Relaxed structures from a DFT study of gaseous In(NCO); name: (isocyanato)indium

They can include metastable forms and fragments. An ion may have rearranged or come apart. Learned potentials proposed many of the starting structures.

The neutral form of In(NCO) (1 C, 1 In, 1 N and 1 O atoms, singlet), relaxed in ωB97X-D3(BJ):
4
pbc="F F F"
In -1.833 1.272 0.845
O 1.595 -1.083 -0.292
C 0.618 -0.428 -0.273
N -0.379 0.24 -0.28

The cation of In(NCO) (1 C, 1 In, 1 N and 1 O atoms, charge +1, doublet), relaxed in ωB97X-D3(BJ):
4
pbc="F F F"
In -2.221 -1.842 0.211
O 1.647 1.367 -0.157
C 0.758 0.628 -0.072
N -0.184 -0.154 0.018

The anion of In(NCO) (1 C, 1 In, 1 N and 1 O atoms, charge -1, doublet), relaxed in ωB97X-D3(BJ):
4
pbc="F F F"
In -2.024 1.409 0.734
O 1.607 -1.148 -0.561
C 0.67 -0.467 -0.243
N -0.254 0.206 0.07
